Relaxed surfaces of Co24Pt5 (I-43m)

Miller indices refer to the conventional cell with roughly a = 8.8 Å. A slab's termination, or an adsorbate's site, needn't be the most stable one. Unless it was free, the lattice is the bulk crystal's, which may come from another functional.

A (100) slab with C added as an adsorbate (1 C, 48 Co and 10 Pt atoms, net moment 87.4 μB), relaxed in RPBE with the first 33 atoms held:
59
Lattice="8.8999 0 0 0 8.8999 0 0 0 22.5237" pbc="T T F"
Co 0.864 0.864 5.89
Co 8.036 8.036 5.89
Pt 2.76 2.76 6.345
Pt 6.14 6.14 6.345
Co 3.21 0.317 6.713
Co 0.317 3.21 6.713
Co 8.582 5.69 6.713
Co 5.69 8.582 6.713
Co 5.223 1.955 6.962
Co 6.945 3.677 6.962
Co 1.955 5.223 6.962
Co 3.677 6.945 6.962
Co 7.643 1.257 7.22
Co 1.257 7.643 7.22
Pt 4.45 4.45 7.745
Co 1.241 1.241 8.076
Co 7.659 7.659 8.076
Co 3.647 1.934 8.659
Co 1.934 3.647 8.659
Co 6.965 5.253 8.659
Co 5.253 6.965 8.659
Co 5.679 0.357 9.005
Co 8.543 3.221 9.005
Co 0.357 5.679 9.005
Co 3.221 8.543 9.005
Pt 6.049 2.851 9.444
Pt 2.851 6.049 9.444
Co 8.072 0.828 9.571
Co 0.828 8.072 9.571
Co 3.622 3.622 10.453
Co 5.278 5.278 10.453
Pt 1.599 1.599 10.58
Pt 7.301 7.301 10.58
Co 4.093 1.241 11.036
Co 1.24 4.093 11.036
Co 7.664 4.81 11.037
Co 4.81 7.664 11.037
Co 6.38 0.817 11.362
Co 8.083 2.524 11.365
Co 0.817 6.38 11.362
Co 2.525 8.083 11.365
Co 5.661 3.251 11.979
Co 3.25 5.661 11.979
Pt 0.002 0.002 12.247
Co 3.154 3.154 12.75
Co 5.762 5.763 12.723
Co 2.503 0.77 13.051
Co 0.77 2.503 13.051
Co 8.136 6.403 13.054
Co 6.403 8.136 13.055
C 4.467 4.464 13.169
Co 4.798 1.189 13.333
Co 7.698 4.104 13.334
Co 1.191 4.797 13.333
Co 4.104 7.698 13.334
Pt 7.253 1.65 13.693
Pt 1.651 7.252 13.693
Co 5.443 3.399 14.317
Co 3.403 5.443 14.316

A (100) slab with C added as an adsorbate (1 C, 48 Co and 10 Pt atoms, net moment 87.3 μB), relaxed in RPBE with the first 33 atoms held:
59
Lattice="8.8999 0 0 0 8.8999 0 0 0 22.5237" pbc="T T F"
Co 0.864 0.864 5.89
Co 8.036 8.036 5.89
Pt 2.76 2.76 6.345
Pt 6.14 6.14 6.345
Co 3.21 0.317 6.713
Co 0.317 3.21 6.713
Co 8.582 5.69 6.713
Co 5.69 8.582 6.713
Co 5.223 1.955 6.962
Co 6.945 3.677 6.962
Co 1.955 5.223 6.962
Co 3.677 6.945 6.962
Co 7.643 1.257 7.22
Co 1.257 7.643 7.22
Pt 4.45 4.45 7.745
Co 1.241 1.241 8.076
Co 7.659 7.659 8.076
Co 3.647 1.934 8.659
Co 1.934 3.647 8.659
Co 6.965 5.253 8.659
Co 5.253 6.965 8.659
Co 5.679 0.357 9.005
Co 8.543 3.221 9.005
Co 0.357 5.679 9.005
Co 3.221 8.543 9.005
Pt 6.049 2.851 9.444
Pt 2.851 6.049 9.444
Co 8.072 0.828 9.571
Co 0.828 8.072 9.571
Co 3.622 3.622 10.453
Co 5.278 5.278 10.453
Pt 1.599 1.599 10.58
Pt 7.301 7.301 10.58
Co 4.103 1.237 11.037
Co 1.237 4.103 11.037
Co 7.701 4.806 10.973
Co 4.806 7.701 10.973
Co 8.119 2.511 11.336
Co 2.511 8.119 11.336
Co 6.377 0.815 11.373
Co 0.815 6.377 11.373
Co 5.738 3.209 11.955
Co 3.209 5.738 11.955
Pt 0.017 0.017 12.273
Co 5.785 5.785 12.746
Co 3.42 3.42 12.924
Co 2.496 0.765 13.139
Co 0.765 2.496 13.139
Co 8.169 6.44 13.084
Co 6.44 8.169 13.084
Co 7.775 4.159 13.255
Co 4.159 7.775 13.255
Co 4.769 1.348 13.387
Co 1.348 4.769 13.387
Pt 7.239 1.728 13.67
Pt 1.728 7.239 13.67
C 2.399 2.399 13.93
Co 5.525 3.754 14.161
Co 3.754 5.525 14.161

A (100) slab (48 Co and 10 Pt atoms, net moment 89.4 μB), relaxed in RPBE with the first 33 atoms held:
58
Lattice="8.8999 0 0 0 8.8999 0 0 0 22.5237" pbc="T T F"
Co 0.864 0.864 5.89
Co 8.036 8.036 5.89
Pt 2.76 2.76 6.345
Pt 6.14 6.14 6.345
Co 3.21 0.317 6.713
Co 0.317 3.21 6.713
Co 8.582 5.69 6.713
Co 5.69 8.582 6.713
Co 5.223 1.955 6.962
Co 6.945 3.677 6.962
Co 1.955 5.223 6.962
Co 3.677 6.945 6.962
Co 7.643 1.257 7.22
Co 1.257 7.643 7.22
Pt 4.45 4.45 7.745
Co 1.241 1.241 8.076
Co 7.659 7.659 8.076
Co 3.647 1.934 8.659
Co 1.934 3.647 8.659
Co 6.965 5.253 8.659
Co 5.253 6.965 8.659
Co 5.679 0.357 9.005
Co 8.543 3.221 9.005
Co 0.357 5.679 9.005
Co 3.221 8.543 9.005
Pt 6.049 2.851 9.444
Pt 2.851 6.049 9.444
Co 8.072 0.828 9.571
Co 0.828 8.072 9.571
Co 3.622 3.622 10.453
Co 5.278 5.278 10.453
Pt 1.599 1.599 10.58
Pt 7.301 7.301 10.58
Co 4.093 1.23 11.02
Co 1.23 4.093 11.02
Co 7.676 4.807 11.015
Co 4.807 7.676 11.015
Co 6.385 0.803 11.365
Co 8.097 2.517 11.364
Co 0.803 6.385 11.365
Co 2.517 8.097 11.364
Co 5.694 3.207 11.947
Co 3.207 5.694 11.947
Pt -0.001 -0.001 12.28
Co 3.197 3.197 12.805
Co 5.707 5.707 12.801
Co 2.495 0.777 13.059
Co 0.777 2.495 13.059
Co 8.126 6.405 13.063
Co 6.405 8.126 13.063
Co 4.768 1.242 13.31
Co 7.662 4.134 13.308
Co 1.242 4.768 13.31
Co 4.134 7.662 13.308
Pt 7.211 1.69 13.676
Pt 1.69 7.211 13.676
Co 5.315 3.588 14.134
Co 3.588 5.315 14.134

A (100) slab with O added as an adsorbate (48 Co, 1 O and 10 Pt atoms, net moment 96.5 μB), relaxed in r2SCAN with the first 29 atoms held:
59
Lattice="8.7709 0 0 0 8.7709 0 0 0 22.4235" pbc="T T F"
Co 0.856 0.856 5.835
Co 7.915 7.915 5.835
Pt 2.716 2.716 6.368
Pt 6.055 6.055 6.368
Co 3.21 0.307 6.71
Co 0.307 3.21 6.71
Co 8.463 5.561 6.71
Co 5.561 8.463 6.71
Co 5.162 1.956 6.978
Co 6.815 3.609 6.978
Co 1.956 5.162 6.978
Co 3.609 6.815 6.978
Co 7.567 1.204 7.141
Co 1.204 7.567 7.141
Pt 4.385 4.385 7.764
Co 1.203 1.203 8
Co 7.568 7.568 8
Co 3.597 1.909 8.643
Co 1.909 3.597 8.643
Co 6.862 5.173 8.643
Co 5.173 6.862 8.643
Co 5.603 0.349 8.936
Co 8.422 3.167 8.936
Co 0.349 5.603 8.936
Co 3.167 8.422 8.936
Co 7.944 0.827 9.507
Pt 5.963 2.808 9.452
Pt 2.808 5.963 9.452
Co 0.827 7.944 9.507
Co 3.558 3.558 10.417
Co 5.213 5.213 10.417
Pt 1.577 1.577 10.472
Pt 7.194 7.194 10.472
Co 4.036 1.213 10.985
Co 1.213 4.036 10.985
Co 7.558 4.735 10.985
Co 4.735 7.558 10.985
Co 6.294 0.791 11.27
Co 7.98 2.477 11.27
Co 0.791 6.294 11.27
Co 2.477 7.98 11.27
Co 5.595 3.176 11.949
Co 3.176 5.595 11.949
Pt 0 0 12.138
Co 3.198 3.198 12.751
Co 5.573 5.573 12.751
Co 2.438 0.773 12.933
Co 0.773 2.438 12.933
Co 7.998 6.333 12.933
Co 6.333 7.998 12.933
Co 4.706 1.2 13.204
Co 7.571 4.065 13.204
Co 1.2 4.706 13.204
Co 4.065 7.571 13.204
Pt 7.119 1.652 13.549
Pt 1.652 7.119 13.549
Co 5.321 3.45 14.21
Co 3.45 5.321 14.21
O 4.385 4.385 15.378

A (100) slab with O added as an adsorbate (48 Co, 1 O and 10 Pt atoms, net moment 96.4 μB), relaxed in r2SCAN with the first 29 atoms held:
59
Lattice="8.7709 0 0 0 8.7709 0 0 0 22.4235" pbc="T T F"
Co 0.856 0.856 5.835
Co 7.915 7.915 5.835
Pt 2.716 2.716 6.368
Pt 6.055 6.055 6.368
Co 3.21 0.307 6.71
Co 0.307 3.21 6.71
Co 8.463 5.561 6.71
Co 5.561 8.463 6.71
Co 5.162 1.956 6.978
Co 6.815 3.609 6.978
Co 1.956 5.162 6.978
Co 3.609 6.815 6.978
Co 7.567 1.204 7.141
Co 1.204 7.567 7.141
Pt 4.385 4.385 7.764
Co 1.203 1.203 8
Co 7.568 7.568 8
Co 3.597 1.909 8.643
Co 1.909 3.597 8.643
Co 6.862 5.173 8.643
Co 5.173 6.862 8.643
Co 5.603 0.349 8.936
Co 8.422 3.167 8.936
Co 0.349 5.603 8.936
Co 3.167 8.422 8.936
Co 7.944 0.827 9.507
Pt 5.963 2.808 9.452
Pt 2.808 5.963 9.452
Co 0.827 7.944 9.507
Co 3.563 3.563 10.432
Pt 1.587 1.587 10.477
Co 5.216 5.216 10.461
Pt 7.188 7.188 10.47
Co 4.054 1.203 10.944
Co 1.203 4.054 10.944
Co 7.544 4.741 11.01
Co 4.741 7.544 11.01
Co 6.302 0.803 11.255
Co 7.987 2.488 11.28
Co 0.803 6.302 11.255
Co 2.488 7.987 11.28
Co 5.601 3.178 11.944
Co 3.178 5.601 11.944
Pt 8.767 8.767 12.104
Co 3.155 3.155 12.721
Co 5.622 5.622 12.87
Co 8 6.317 12.914
Co 6.317 8 12.914
Co 2.419 0.762 12.961
Co 0.762 2.419 12.961
Co 4.672 1.222 13.19
Co 7.616 4.015 13.214
Co 1.222 4.672 13.19
Co 4.015 7.616 13.214
Pt 7.118 1.593 13.559
Pt 1.593 7.118 13.559
Co 5.39 3.353 14.191
Co 3.353 5.39 14.191
O 5.042 5.042 14.742

A (100) slab with O2H added as an adsorbate (48 Co, 1 H, 2 O and 10 Pt atoms, net moment 96.5 μB), relaxed in r2SCAN with the first 29 atoms held:
61
Lattice="8.7709 0 0 0 8.7709 0 0 0 22.4235" pbc="T T F"
Co 0.856 0.856 5.835
Co 7.915 7.915 5.835
Pt 2.716 2.716 6.368
Pt 6.055 6.055 6.368
Co 3.21 0.307 6.71
Co 0.307 3.21 6.71
Co 8.463 5.561 6.71
Co 5.561 8.463 6.71
Co 5.162 1.956 6.978
Co 6.815 3.609 6.978
Co 1.956 5.162 6.978
Co 3.609 6.815 6.978
Co 7.567 1.204 7.141
Co 1.204 7.567 7.141
Pt 4.385 4.385 7.764
Co 1.203 1.203 8
Co 7.568 7.568 8
Co 3.597 1.909 8.643
Co 1.909 3.597 8.643
Co 6.862 5.173 8.643
Co 5.173 6.862 8.643
Co 5.603 0.349 8.936
Co 8.422 3.167 8.936
Co 0.349 5.603 8.936
Co 3.167 8.422 8.936
Co 7.944 0.827 9.507
Pt 5.963 2.808 9.452
Pt 2.808 5.963 9.452
Co 0.827 7.944 9.507
Co 3.571 3.567 10.377
Co 5.213 5.22 10.423
Pt 1.591 1.583 10.488
Pt 7.184 7.203 10.453
Co 4.054 1.191 10.949
Co 1.223 4.058 10.988
Co 7.555 4.739 10.972
Co 4.726 7.567 10.963
Co 6.315 0.793 11.24
Co 7.97 2.491 11.271
Co 0.797 6.284 11.3
Co 2.483 7.959 11.291
Co 5.557 3.199 11.94
Co 3.188 5.522 11.95
Pt 8.758 0.007 12.129
Co 3.108 3.111 12.622
Co 5.569 5.565 12.745
Co 7.865 6.333 12.846
Co 0.782 2.472 12.911
Co 6.253 8.019 12.921
Co 2.414 0.706 13.001
Co 4.644 1.222 13.191
Co 7.521 4.04 13.219
Co 4.013 7.453 13.188
Co 1.03 4.736 13.358
Pt 7.081 1.63 13.53
Pt 1.53 7.201 13.626
Co 5.298 3.379 14.204
Co 3.394 5.187 14.231
O 1.683 5.536 14.902
O 4.442 4.295 15.615
H 3.901 3.775 16.22

A (100) slab with O2H added as an adsorbate (48 Co, 1 H, 2 O and 10 Pt atoms, net moment 96.3 μB), relaxed in r2SCAN with the first 29 atoms held:
61
Lattice="8.7709 0 0 0 8.7709 0 0 0 22.4235" pbc="T T F"
Co 0.856 0.856 5.835
Co 7.915 7.915 5.835
Pt 2.716 2.716 6.368
Pt 6.055 6.055 6.368
Co 3.21 0.307 6.71
Co 0.307 3.21 6.71
Co 8.463 5.561 6.71
Co 5.561 8.463 6.71
Co 5.162 1.956 6.978
Co 6.815 3.609 6.978
Co 1.956 5.162 6.978
Co 3.609 6.815 6.978
Co 7.567 1.204 7.141
Co 1.204 7.567 7.141
Pt 4.385 4.385 7.764
Co 1.203 1.203 8
Co 7.568 7.568 8
Co 3.597 1.909 8.643
Co 1.909 3.597 8.643
Co 6.862 5.173 8.643
Co 5.173 6.862 8.643
Co 5.603 0.349 8.936
Co 8.422 3.167 8.936
Co 0.349 5.603 8.936
Co 3.167 8.422 8.936
Co 7.944 0.827 9.507
Pt 5.963 2.808 9.452
Pt 2.808 5.963 9.452
Co 0.827 7.944 9.507
Co 3.573 3.567 10.381
Co 5.217 5.217 10.409
Pt 1.572 1.579 10.512
Pt 7.189 7.191 10.468
Co 4.053 1.193 10.918
Co 1.206 4.071 10.897
Co 7.562 4.732 10.989
Co 4.725 7.55 10.972
Co 6.306 0.793 11.246
Co 7.972 2.493 11.283
Co 0.769 6.306 11.268
Co 2.492 7.974 11.3
Co 5.515 3.192 11.944
Co 3.185 5.524 11.948
Pt 8.738 8.766 12.164
Co 3.019 3.046 12.584
Co 5.553 5.593 12.734
Co 6.261 7.977 12.895
Co 2.383 0.695 13.042
Co 0.667 2.426 13.04
Co 7.978 6.322 12.955
Co 4.61 1.178 13.165
Co 7.422 4.08 13.228
Co 1.153 4.643 13.156
Co 4.026 7.444 13.232
Pt 7.03 1.636 13.537
Pt 1.597 7.067 13.568
Co 5.216 3.377 14.199
Co 3.321 5.237 14.211
O 4.041 4.068 15.522
O 4.831 4.863 16.504
H 4.476 4.489 17.323

A (100) slab with C added as an adsorbate (1 C, 48 Co and 10 Pt atoms, net moment 94.7 μB), relaxed in r2SCAN with the first 29 atoms held:
59
Lattice="8.7709 0 0 0 8.7709 0 0 0 22.4235" pbc="T T F"
Co 0.856 0.856 5.835
Co 7.915 7.915 5.835
Pt 2.716 2.716 6.368
Pt 6.055 6.055 6.368
Co 3.21 0.307 6.71
Co 0.307 3.21 6.71
Co 8.463 5.561 6.71
Co 5.561 8.463 6.71
Co 5.162 1.956 6.978
Co 6.815 3.609 6.978
Co 1.956 5.162 6.978
Co 3.609 6.815 6.978
Co 7.567 1.204 7.141
Co 1.204 7.567 7.141
Pt 4.385 4.385 7.764
Co 1.203 1.203 8
Co 7.568 7.568 8
Co 3.597 1.909 8.643
Co 1.909 3.597 8.643
Co 6.862 5.173 8.643
Co 5.173 6.862 8.643
Co 5.603 0.349 8.936
Co 8.422 3.167 8.936
Co 0.349 5.603 8.936
Co 3.167 8.422 8.936
Co 7.944 0.827 9.507
Pt 5.963 2.808 9.452
Pt 2.808 5.963 9.452
Co 0.827 7.944 9.507
Co 3.588 3.576 10.353
Co 5.232 5.224 10.389
Pt 1.561 1.631 10.488
Pt 7.186 7.224 10.52
Co 4.676 7.537 10.84
Co 7.603 4.748 10.931
Co 4.04 1.183 10.968
Co 1.224 4.111 10.953
Co 7.925 2.486 11.24
Co 6.261 0.785 11.327
Co 0.803 6.299 11.326
Co 2.436 8.039 11.255
Co 5.585 3.28 11.889
Co 3.274 5.575 11.977
Pt 8.719 0.086 12.189
Co 3.058 3.038 12.549
Co 5.729 5.867 12.627
Co 0.684 2.611 12.915
Co 2.3 0.836 12.97
Co 4.102 7.945 13.028
Co 8.123 6.434 13.084
Co 6.379 8.109 13.147
Co 7.531 4.254 13.193
Co 4.643 1.404 13.262
Co 1.421 4.772 13.381
Pt 7.046 1.851 13.557
Pt 1.719 7.272 13.571
C 3.301 4.362 13.767
Co 5.112 3.783 14.021
Co 3.845 6.004 14.275

A (100) slab with C added as an adsorbate (1 C, 48 Co and 10 Pt atoms, net moment 94.7 μB), relaxed in r2SCAN with the first 29 atoms held:
59
Lattice="8.7709 0 0 0 8.7709 0 0 0 22.4235" pbc="T T F"
Co 0.856 0.856 5.835
Co 7.915 7.915 5.835
Pt 2.716 2.716 6.368
Pt 6.055 6.055 6.368
Co 3.21 0.307 6.71
Co 0.307 3.21 6.71
Co 8.463 5.561 6.71
Co 5.561 8.463 6.71
Co 5.162 1.956 6.978
Co 6.815 3.609 6.978
Co 1.956 5.162 6.978
Co 3.609 6.815 6.978
Co 7.567 1.204 7.141
Co 1.204 7.567 7.141
Pt 4.385 4.385 7.764
Co 1.203 1.203 8
Co 7.568 7.568 8
Co 3.597 1.909 8.643
Co 1.909 3.597 8.643
Co 6.862 5.173 8.643
Co 5.173 6.862 8.643
Co 5.603 0.349 8.936
Co 8.422 3.167 8.936
Co 0.349 5.603 8.936
Co 3.167 8.422 8.936
Co 7.944 0.827 9.507
Pt 5.963 2.808 9.452
Pt 2.808 5.963 9.452
Co 0.827 7.944 9.507
Co 3.546 3.549 10.425
Co 5.21 5.205 10.441
Pt 1.548 1.594 10.52
Pt 7.156 7.199 10.455
Co 1.208 4.101 10.837
Co 4.044 1.153 10.861
Co 7.521 4.72 11.024
Co 4.695 7.517 11.031
Co 0.713 6.326 11.234
Co 6.323 0.798 11.268
Co 2.462 7.95 11.283
Co 8.031 2.515 11.438
Co 5.554 3.097 11.902
Co 3.136 5.559 11.923
Pt 8.711 8.741 12.174
Co 3.064 2.889 12.649
Co 5.423 5.473 12.831
Co 7.841 6.314 12.907
Co 6.202 7.934 12.904
Co 2.39 0.56 13.068
Co 4.604 1.049 13.096
Co 0.785 4.597 13.061
Co 0.671 2.206 13.349
Co 7.29 3.992 13.318
Co 3.979 7.366 13.314
Pt 1.534 6.957 13.523
Pt 6.982 1.557 13.63
C 1.889 3.444 13.992
Co 5.001 3.359 14.054
Co 3.034 4.911 14.102

A (100) slab with C added as an adsorbate (1 C, 48 Co and 10 Pt atoms, net moment 94.3 μB), relaxed in r2SCAN with the first 29 atoms held:
59
Lattice="8.7709 0 0 0 8.7709 0 0 0 22.4235" pbc="T T F"
Co 0.856 0.856 5.835
Co 7.915 7.915 5.835
Pt 2.716 2.716 6.368
Pt 6.055 6.055 6.368
Co 3.21 0.307 6.71
Co 0.307 3.21 6.71
Co 8.463 5.561 6.71
Co 5.561 8.463 6.71
Co 5.162 1.956 6.978
Co 6.815 3.609 6.978
Co 1.956 5.162 6.978
Co 3.609 6.815 6.978
Co 7.567 1.204 7.141
Co 1.204 7.567 7.141
Pt 4.385 4.385 7.764
Co 1.203 1.203 8
Co 7.568 7.568 8
Co 3.597 1.909 8.643
Co 1.909 3.597 8.643
Co 6.862 5.173 8.643
Co 5.173 6.862 8.643
Co 5.603 0.349 8.936
Co 8.422 3.167 8.936
Co 0.349 5.603 8.936
Co 3.167 8.422 8.936
Co 7.944 0.827 9.507
Pt 5.963 2.808 9.452
Pt 2.808 5.963 9.452
Co 0.827 7.944 9.507
Co 5.21 5.21 10.348
Co 3.559 3.559 10.361
Pt 1.582 1.582 10.476
Pt 7.196 7.196 10.504
Co 7.581 4.721 10.929
Co 4.721 7.581 10.929
Co 4.033 1.222 11.004
Co 1.222 4.033 11.004
Co 6.271 0.788 11.302
Co 7.985 2.474 11.272
Co 0.788 6.271 11.302
Co 2.474 7.985 11.272
Co 5.6 3.209 11.94
Co 3.209 5.6 11.94
Pt 0.018 0.018 12.14
Co 5.728 5.728 12.589
Co 3.142 3.142 12.676
Co 2.469 0.778 12.94
Co 0.778 2.469 12.94
Co 8.06 6.376 13.023
Co 6.376 8.06 13.023
C 4.446 4.446 13.076
Co 4.74 1.225 13.239
Co 7.663 4.109 13.173
Co 1.225 4.74 13.239
Co 4.109 7.663 13.173
Pt 7.174 1.682 13.582
Pt 1.682 7.174 13.582
Co 5.453 3.456 14.238
Co 3.456 5.453 14.238

A (100) slab (48 Co and 10 Pt atoms, net moment 96.4 μB), relaxed in r2SCAN with the first 29 atoms held:
58
Lattice="8.7709 0 0 0 8.7709 0 0 0 22.4235" pbc="T T F"
Co 0.856 0.856 5.835
Co 7.915 7.915 5.835
Pt 2.716 2.716 6.368
Pt 6.055 6.055 6.368
Co 3.21 0.307 6.71
Co 0.307 3.21 6.71
Co 8.463 5.561 6.71
Co 5.561 8.463 6.71
Co 5.162 1.956 6.978
Co 6.815 3.609 6.978
Co 1.956 5.162 6.978
Co 3.609 6.815 6.978
Co 7.567 1.204 7.141
Co 1.204 7.567 7.141
Pt 4.385 4.385 7.764
Co 1.203 1.203 8
Co 7.568 7.568 8
Co 3.597 1.909 8.643
Co 1.909 3.597 8.643
Co 6.862 5.173 8.643
Co 5.173 6.862 8.643
Co 5.603 0.349 8.936
Co 8.422 3.167 8.936
Co 0.349 5.603 8.936
Co 3.167 8.422 8.936
Co 7.944 0.827 9.507
Pt 5.963 2.808 9.452
Pt 2.808 5.963 9.452
Co 0.827 7.944 9.507
Co 3.551 3.553 10.433
Co 5.206 5.206 10.408
Pt 1.586 1.578 10.454
Pt 7.197 7.193 10.506
Co 7.561 4.715 10.933
Co 4.721 7.56 10.94
Co 4.045 1.234 11.014
Co 1.236 4.039 11.013
Co 6.287 0.792 11.304
Co 8.004 2.457 11.256
Co 0.79 6.278 11.313
Co 2.46 7.996 11.259
Co 5.611 3.21 11.919
Co 3.211 5.61 11.918
Pt 0.031 0.029 12.167
Co 5.704 5.702 12.712
Co 3.266 3.263 12.838
Co 2.482 0.828 12.919
Co 0.845 2.479 12.909
Co 8.088 6.41 13.06
Co 6.401 8.097 13.05
Co 7.704 4.159 13.157
Co 4.157 7.692 13.161
Co 4.743 1.299 13.255
Co 1.3 4.74 13.261
Pt 7.166 1.762 13.551
Pt 1.757 7.163 13.556
Co 5.398 3.687 14.078
Co 3.683 5.388 14.078

A (100) slab with CH3 added as an adsorbate (1 C, 48 Co, 3 H and 10 Pt atoms, net moment 95.8 μB), relaxed in r2SCAN with the first 29 atoms held:
62
Lattice="8.7709 0 0 0 8.7709 0 0 0 22.4235" pbc="T T F"
Co 0.856 0.856 5.835
Co 7.915 7.915 5.835
Pt 2.716 2.716 6.368
Pt 6.055 6.055 6.368
Co 3.21 0.307 6.71
Co 0.307 3.21 6.71
Co 8.463 5.561 6.71
Co 5.561 8.463 6.71
Co 5.162 1.956 6.978
Co 6.815 3.609 6.978
Co 1.956 5.162 6.978
Co 3.609 6.815 6.978
Co 7.567 1.204 7.141
Co 1.204 7.567 7.141
Pt 4.385 4.385 7.764
Co 1.203 1.203 8
Co 7.568 7.568 8
Co 3.597 1.909 8.643
Co 1.909 3.597 8.643
Co 6.862 5.173 8.643
Co 5.173 6.862 8.643
Co 5.603 0.349 8.936
Co 8.422 3.167 8.936
Co 0.349 5.603 8.936
Co 3.167 8.422 8.936
Co 7.944 0.827 9.507
Pt 5.963 2.808 9.452
Pt 2.808 5.963 9.452
Co 0.827 7.944 9.507
Co 3.56 3.561 10.402
Co 5.207 5.202 10.399
Pt 1.583 1.584 10.476
Pt 7.193 7.196 10.518
Co 7.574 4.706 10.898
Co 4.694 7.556 10.896
Co 4.048 1.198 10.964
Co 1.223 4.05 10.976
Co 6.283 0.793 11.289
Co 7.978 2.46 11.252
Co 0.792 6.282 11.305
Co 2.466 8.007 11.269
Co 5.587 3.227 11.922
Co 3.224 5.591 11.935
Pt 0.01 0.03 12.179
Co 5.712 5.736 12.618
Co 3.147 3.189 12.689
Co 0.776 2.505 12.91
Co 2.449 0.773 12.988
Co 6.359 8.1 13.048
Co 8.069 6.389 13.058
Co 4.681 1.332 13.209
Co 7.574 4.171 13.156
Co 1.319 4.734 13.238
Co 4.152 7.588 13.168
Pt 7.116 1.755 13.543
Pt 1.73 7.151 13.562
Co 5.318 3.622 14.132
Co 3.604 5.372 14.165
C 4.342 4.364 15.812
H 4.546 3.321 16.113
H 3.298 4.519 16.135
H 4.991 5.024 16.391
